Relaxed structures from a DFT study of an O vacancy near the interface of amorphous Al2O3 on amorphous In3GaZn2O8

They can include metastable forms and reference structures, such as a clean host or a free molecule. Learned potentials proposed many of the starting structures, and made any amorphous part.

A reaction's end (Al52Ga10H2In30O157Zn20), relaxed in HSE06:
271
Lattice="11 0 0 0 11 0 0 0 26.1985" pbc="T T T"
In 8.248 3.592 0.226
O 0.391 10.145 0.176
O 7.618 9.789 0.339
In 2.644 3.786 0.612
O 5.555 7.397 0.708
Zn 3.577 0.386 0.777
O 6.047 3.268 0.976
Ga 5.82 5.495 1.002
O 9.44 5.039 1.062
In 3.484 7.539 1.116
O 1.362 7.787 1.148
In 9.423 9.12 1.079
Zn 7.612 0.575 1.226
O 3.947 5.295 1.359
In 0.206 6.047 1.421
Zn 10.962 2.501 1.526
O 9.009 2.184 1.621
O 3.29 9.739 1.773
O 3.359 2.102 1.907
Zn 1.345 9.82 1.931
O 1.071 3.954 2.271
O 6.026 0.265 2.424
O 9.477 7.509 2.399
O 0.868 0.883 2.546
O 8.92 10.56 2.592
In 5.455 2.238 2.68
O 6.607 5.738 2.717
Zn 8.537 5.723 2.655
O 3.918 7.287 3.171
Ga 2.374 1.614 3.448
Zn 4.136 5.207 3.379
Ga 10.388 0.144 3.524
Zn 8.902 2.752 3.495
O 0.593 6.526 3.603
O 0.278 9.487 3.63
In 4.232 9.461 3.624
O 7.207 2.045 3.977
O 9.465 4.515 4.01
O 4.791 3.559 4.103
Ga 10.215 7.756 4.105
O 6.129 8.974 4.179
In 7.231 10.756 4.198
O 3.481 0.362 4.294
In 0.666 4.442 4.294
Zn 2.327 7.113 4.322
O 10.057 1.541 4.609
In 6.454 6.942 4.559
O 2.689 5.277 4.819
O 1.794 2.611 4.892
O 8.553 7.189 5.001
O 2.936 8.713 5.254
Zn 1.19 9.525 5.391
In 6.297 2.959 5.596
O 8.808 10.225 5.596
O 6.868 5.055 5.671
O 10.839 8.137 5.883
O 6.321 0.542 5.998
Zn 4.308 0.573 6.036
In 8.973 5.008 6.044
In 3.074 3.948 6.269
O 0.131 4.897 6.268
O 5.188 6.998 6.261
In 9.143 1.108 6.471
Zn 1.163 1.618 6.513
O 4.505 2.465 6.587
O 8.101 2.996 6.75
In 8.877 8.44 6.824
O 1.155 10.687 6.881
Zn 0.37 6.612 7.061
In 3.9 8.293 7.132
Zn 5.856 5.521 7.303
O 10.597 2.08 7.475
O 9.351 6.441 7.63
O 4.308 10.333 7.602
O 2.122 2.832 7.768
O 1.781 7.789 7.867
O 7.184 8.777 7.978
In 6.434 10.786 7.995
O 4.157 4.756 8.076
Ga 0.93 9.493 8.229
O 8.357 0.588 8.383
In 4.005 2.549 8.697
In 7.766 2.796 8.843
O 10.179 9.168 8.8
O 5.946 1.734 8.922
O 6.81 4.845 8.906
In 0.354 3.011 9.116
Zn 8.628 5.609 9.233
O 4.372 8.057 9.224
O 9.421 3.852 9.706
Zn 2.257 7.527 9.815
O 1.829 9.662 9.839
In 6.551 8.17 9.873
In 3.959 10.121 9.864
O 3.278 1.082 9.998
In 4.806 5.223 10.042
In 9.258 0.088 10.168
O 6.069 10.198 10.177
O 10.871 1.307 10.328
Ga 10.133 8.07 10.343
O 1.794 3.772 10.385
O 8.486 7.209 10.399
O 0.507 6.928 10.63
Zn 1.521 0.445 10.675
O 4.597 3.277 10.706
Zn 5.947 1.655 10.929
O 7.959 1.679 10.876
O 3.187 6.329 11.042
O 5.985 6.53 11.124
O 9.821 9.526 11.523
Ga 2.961 2.806 11.557
In 1.396 5.334 11.835
In 9.198 2.969 11.869
O 3.699 9.538 12.025
Zn 7.837 6.406 12.139
O 2.081 1.349 12.316
In 4.456 7.49 12.285
O 10.837 3.981 12.406
O 7.913 4.536 12.587
O 5.337 1.224 12.694
O 6.197 8.551 12.72
O 2.879 4.131 12.838
Zn 5.497 10.338 12.811
O 10.009 1.417 13.32
Ga 9.891 8.971 13.305
O 8.662 7.589 13.497
Ga 0.829 1.445 13.615
In 2.439 9.433 13.67
O 0.593 8.384 13.752
O 0.853 5.674 13.981
O 3.394 7.509 14.011
Al 10.937 4.213 14.128
Ga 5.883 2.041 14.218
O 5.663 3.883 14.253
Al 7.514 4.208 14.276
Zn 3.837 4.489 14.363
O 7.688 2.409 14.47
In 7.091 8.489 14.599
O 1.334 10.953 14.577
O 6.332 10.438 14.691
O 0.913 2.89 14.754
O 9.407 9.933 14.832
Al 0.715 7.074 14.947
O 9.414 4.502 14.964
In 9.12 1.079 15.22
O 7.258 5.681 15.363
O 3.017 9.348 15.738
O 5.229 1.554 15.933
O 4.028 5.739 15.923
Al 8.956 5.927 15.94
O 10.171 7.234 15.858
Al 3.609 7.602 15.861
O 5.596 7.649 15.958
O 1.889 6.836 16.21
Al 6.129 0.045 16.305
O 2.979 3.499 16.31
Al 9.736 8.943 16.302
Al 1.782 10.501 16.283
Al 5.751 5.822 16.402
Al 1.19 2.626 16.512
O 8.048 8.47 16.622
O 10.355 2.058 16.7
Al 2.356 5.163 16.718
O 7.807 0.395 16.801
O 1.999 1.118 16.907
Al 4.516 2.843 16.964
O 0.251 9.694 16.961
O 0.619 4.284 17.099
O 5.72 4.149 17.238
O 5.469 9.825 17.4
Al 9.764 3.545 17.475
O 8.875 5.116 17.511
Al 6.513 8.252 17.492
O 8.027 2.855 17.884
O 3.817 7.733 17.863
O 6.612 6.376 17.97
Al 7.257 4.433 18.117
O 2.553 10.233 18.231
Al 4.057 9.385 18.349
Al 7.899 1.193 18.37
O 4.172 1.983 18.445
O 2.52 5.291 18.467
Al 2.503 1.103 18.728
Al 0.803 9.597 18.702
O 1.395 2.545 18.852
Al 2.685 6.95 18.959
Al 1.091 4.351 19.115
O 6.453 0.564 19.186
O 1.297 7.973 19.185
O 6.792 8.516 19.245
O 10.164 3.477 19.27
O 10.138 9.073 19.328
O 9.307 0.865 19.401
O 0.018 5.722 19.532
O 0.751 0.179 19.611
Al 10.868 1.829 19.593
Al 7.191 6.793 19.693
Al 5.031 1.488 19.943
O 7.481 4.724 19.879
Al 9.409 5.037 20.048
Al 10.646 7.422 19.962
O 8.898 6.798 20.053
O 4.501 9.342 20.139
Al 6.357 9.956 20.305
Al 9.473 10.342 20.307
O 3.333 0.841 20.402
O 3.426 6.772 20.544
O 5.855 2.801 20.912
O 1.848 4.282 20.896
O 5.916 6.368 20.876
O 7.955 10.168 21.088
O 0.416 1.892 21.323
Al 6.071 4.6 21.271
Al 4.808 7.747 21.294
O 5.536 0.328 21.397
Al 0.919 0.174 21.53
Al 3.756 10.441 21.503
Al 2.929 5.484 21.628
O 2.042 9.803 21.57
O 0.125 7.415 21.678
O 9.72 4.713 21.776
O 10.375 10.387 21.802
O 6.152 8.759 21.939
Al 1.387 3.081 22.105
Al 6.438 1.663 22.227
O 4.348 4.571 22.196
Al 1.701 8.146 22.421
O 8.142 2.099 22.642
Al 0.143 5.767 22.613
O 3.641 8.283 22.593
Al 7.543 9.481 22.659
O 7.054 4.586 22.794
O 1.927 6.319 22.793
Al 8.678 3.821 22.878
O 2.784 2.394 22.99
O 0.687 4.069 23.313
O 3.936 10.874 23.319
O 1.011 0.429 23.462
Al 4.161 3.377 23.487
O 8.938 8.844 23.546
Al 10.42 9.934 23.488
O 5.554 2.283 23.648
H 7.893 6.71 23.597
O 7.029 10.989 23.584
Al 2.644 0.875 23.914
O 0.759 8.808 23.876
Al 6.655 5.767 24.083
O 10.249 5.961 24.127
O 5.147 6.517 24.06
Al 8.334 1.187 24.2
Al 4.208 7.934 24.223
Al 5.386 10.804 24.351
O 9.257 3.565 24.521
Al 9.23 7.321 24.518
O 9.787 0.276 24.561
O 5.476 9.11 24.804
Al 10.959 4.153 24.91
Al 0.467 0.734 25.328
O 4.089 3.437 25.256
O 2.862 8.104 25.345
O 2.283 0.837 25.595
O 7.419 1.809 25.564
Al 5.624 2.417 25.583
H 7.811 7.48 25.633
Al 1.032 8.463 25.631
O 6.871 5.083 25.683
O 5.056 0.743 25.781
O 0.245 2.456 25.791
O 10.269 7.866 25.85
O 1.135 4.989 25.99
Al 6.572 8.505 26.053

A reaction's end (Al52Ga10In30O157Zn20), relaxed in HSE06:
269
Lattice="11 0 0 0 11 0 0 0 26.1985" pbc="T T T"
O 7.569 9.437 0.19
O 0.344 10.033 0.195
In 8.255 3.505 0.395
O 5.576 7.23 0.62
In 2.632 3.748 0.671
Zn 6.949 0.175 0.79
Zn 3.599 0.314 0.775
O 9.298 5.134 1.037
Ga 5.792 5.358 1.038
O 6.02 3.184 1.079
In 3.487 7.473 1.084
O 1.314 7.677 1.113
In 9.387 9.061 1.083
O 3.918 5.234 1.399
In 0.145 5.963 1.431
Zn 0.085 2.389 1.596
O 9.208 2.247 1.707
O 3.274 9.653 1.75
O 3.329 2.021 1.912
Zn 1.337 9.7 1.939
O 1.085 3.949 2.275
O 5.881 0.119 2.413
O 9.477 7.471 2.412
O 0.891 0.779 2.57
O 8.872 10.482 2.568
In 5.407 2.127 2.735
Zn 8.501 5.708 2.72
O 6.56 5.667 2.756
O 3.927 7.255 3.141
Zn 4.167 5.166 3.412
Ga 10.346 0.072 3.489
Ga 2.376 1.528 3.476
Zn 8.907 2.694 3.538
O 0.595 6.48 3.611
O 0.266 9.423 3.628
In 4.27 9.423 3.585
O 7.189 1.947 3.941
O 9.468 4.477 4.031
O 4.776 3.49 4.141
Ga 10.224 7.715 4.113
O 6.15 8.925 4.196
In 7.271 10.693 4.153
O 3.533 0.322 4.29
In 0.675 4.413 4.315
Zn 2.34 7.078 4.298
O 10.057 1.454 4.613
In 6.459 6.9 4.589
O 2.702 5.244 4.825
O 1.793 2.564 4.887
O 8.561 7.128 5.005
O 2.951 8.679 5.231
Zn 1.197 9.477 5.383
In 6.321 2.881 5.598
O 8.822 10.161 5.598
O 6.873 4.992 5.681
O 10.852 8.088 5.889
Zn 4.339 0.514 6.041
O 6.356 0.495 5.988
In 8.98 4.964 6.06
In 3.109 3.89 6.249
O 0.14 4.85 6.288
O 5.18 6.936 6.265
In 9.164 1.036 6.483
Zn 1.172 1.58 6.522
O 4.525 2.404 6.6
O 8.12 2.937 6.744
In 8.894 8.396 6.835
O 1.166 10.647 6.869
Zn 0.386 6.569 7.068
In 3.902 8.25 7.12
Zn 5.863 5.463 7.309
O 10.605 2.039 7.481
O 9.36 6.4 7.639
O 4.327 10.284 7.595
O 2.132 2.805 7.762
O 1.794 7.755 7.863
O 7.186 8.733 7.965
In 6.451 10.749 7.994
O 4.168 4.711 8.082
Ga 0.938 9.459 8.222
O 8.37 0.55 8.399
In 4.015 2.522 8.7
In 7.779 2.767 8.842
O 10.189 9.126 8.783
O 5.96 1.705 8.926
O 6.821 4.814 8.918
In 0.366 2.991 9.111
Zn 8.635 5.584 9.248
O 4.38 8.018 9.214
O 9.432 3.827 9.709
Zn 2.261 7.51 9.815
O 1.838 9.635 9.831
In 6.554 8.137 9.859
In 3.973 10.086 9.851
O 3.297 1.043 9.979
In 4.803 5.212 10.047
In 9.264 0.09 10.197
O 6.082 10.163 10.167
O 10.893 1.285 10.325
Ga 10.134 8.056 10.339
O 1.79 3.769 10.391
O 8.49 7.191 10.403
O 0.509 6.917 10.632
Zn 1.547 0.43 10.663
O 4.594 3.262 10.709
Zn 5.947 1.646 10.927
O 7.963 1.678 10.886
O 3.19 6.322 11.05
O 5.984 6.519 11.133
O 9.821 9.515 11.518
Ga 2.962 2.821 11.568
In 1.391 5.337 11.843
In 9.19 2.983 11.881
O 3.705 9.54 12.019
Zn 7.834 6.421 12.154
O 2.092 1.353 12.305
In 4.456 7.488 12.293
O 10.822 4.006 12.423
O 7.924 4.555 12.611
O 5.341 1.226 12.694
O 6.195 8.549 12.735
O 2.883 4.146 12.844
Zn 5.495 10.338 12.812
O 10.011 1.421 13.304
Ga 9.895 8.98 13.307
O 8.666 7.601 13.507
Ga 0.831 1.462 13.596
O 0.599 8.406 13.749
In 2.445 9.458 13.669
O 0.852 5.696 13.992
O 3.388 7.54 14.015
Al 10.934 4.237 14.147
Ga 5.89 2.047 14.214
O 5.663 3.89 14.255
Al 7.505 4.225 14.292
Zn 3.829 4.48 14.386
O 7.696 2.425 14.462
In 7.099 8.518 14.605
O 1.34 10.979 14.57
O 0.923 2.906 14.732
O 6.338 10.469 14.692
O 9.405 9.95 14.828
Al 0.719 7.102 14.95
O 9.423 4.511 15.021
In 9.13 1.094 15.211
O 7.26 5.707 15.366
O 3.027 9.386 15.742
O 5.238 1.583 15.937
O 4.029 5.777 15.919
O 10.176 7.269 15.863
Al 3.609 7.636 15.862
Al 8.954 5.971 15.954
O 5.596 7.688 15.958
O 1.891 6.876 16.214
Al 6.138 0.077 16.309
O 2.996 3.537 16.282
Al 9.741 8.978 16.31
Al 1.794 10.544 16.278
Al 5.748 5.864 16.403
Al 1.2 2.657 16.489
O 8.05 8.496 16.625
O 10.366 2.085 16.675
Al 2.357 5.198 16.708
O 7.819 0.424 16.797
O 2.029 1.165 16.892
Al 4.53 2.885 16.957
O 0.258 9.743 16.95
O 0.633 4.319 17.052
O 5.724 4.194 17.229
Al 9.767 3.59 17.415
O 5.469 9.862 17.401
O 8.88 5.173 17.535
Al 6.509 8.289 17.493
O 8.03 2.908 17.844
O 3.81 7.77 17.866
O 6.604 6.422 17.968
Al 7.252 4.48 18.12
O 2.552 10.294 18.232
Al 4.044 9.426 18.333
Al 7.902 1.252 18.351
O 4.188 2.065 18.457
O 2.518 5.32 18.459
Al 2.531 1.171 18.718
Al 0.799 9.652 18.694
O 1.404 2.586 18.841
Al 2.665 6.982 18.952
Al 1.082 4.388 19.103
O 6.444 0.647 19.157
O 10.185 3.519 19.204
O 1.294 8.031 19.177
O 6.774 8.563 19.246
O 10.12 9.119 19.288
O 9.303 0.922 19.385
O 0.021 5.781 19.47
O 0.728 0.213 19.618
Al 10.868 1.874 19.578
Al 7.181 6.837 19.693
O 7.472 4.782 19.876
Al 10.63 7.469 19.923
Al 5.055 1.595 19.97
Al 9.409 5.073 19.963
O 8.893 6.84 20.028
O 4.48 9.407 20.126
Al 6.338 10.035 20.269
Al 9.468 10.391 20.277
O 3.33 0.934 20.398
O 3.39 6.806 20.546
O 1.825 4.33 20.913
O 5.899 6.436 20.878
O 5.874 2.89 20.987
O 7.938 10.227 21.045
O 0.407 1.932 21.313
Al 6.107 4.69 21.344
Al 4.776 7.808 21.272
O 5.545 0.418 21.371
Al 0.899 0.211 21.539
Al 3.757 10.538 21.462
O 9.802 4.68 21.644
O 0.093 7.474 21.645
O 2.051 9.856 21.57
Al 2.898 5.535 21.657
O 10.355 10.412 21.788
O 6.095 8.847 21.936
Al 1.345 3.132 22.112
Al 6.492 1.716 22.299
O 4.335 4.654 22.255
Al 1.661 8.184 22.396
Al 0.033 5.805 22.553
O 3.582 8.249 22.587
Al 7.486 9.6 22.624
O 8.15 2.317 22.691
O 1.82 6.33 22.808
O 7.154 4.874 22.853
O 2.751 2.478 23.035
Al 8.802 4.127 23.001
O 0.582 4.082 23.344
O 3.959 10.943 23.273
O 1.025 0.484 23.434
O 6.999 0.106 23.532
Al 4.147 3.442 23.53
O 8.842 8.844 23.477
Al 10.318 9.899 23.451
O 5.569 2.393 23.694
O 9.684 5.894 23.781
Al 2.652 0.906 23.884
O 0.702 8.832 23.864
O 5.09 6.522 24.149
Al 8.544 1.508 24.245
Al 4.122 7.931 24.21
Al 6.642 5.856 24.261
Al 5.392 10.808 24.31
O 9.801 0.275 24.541
Al 9.018 7.337 24.498
O 9.333 3.336 24.607
O 5.38 9.114 24.775
Al 0.073 3.783 24.98
Al 0.526 0.552 25.31
O 4.037 3.393 25.313
O 2.789 8.047 25.338
O 2.348 0.597 25.549
O 7.449 1.765 25.631
Al 5.661 2.493 25.59
Al 0.964 8.385 25.612
O 6.731 4.789 25.659
Al 6.558 8.17 25.727
O 5.169 0.722 25.817
O 0.419 2.258 25.84
O 10.178 7.773 25.762
O 1.04 4.871 25.98
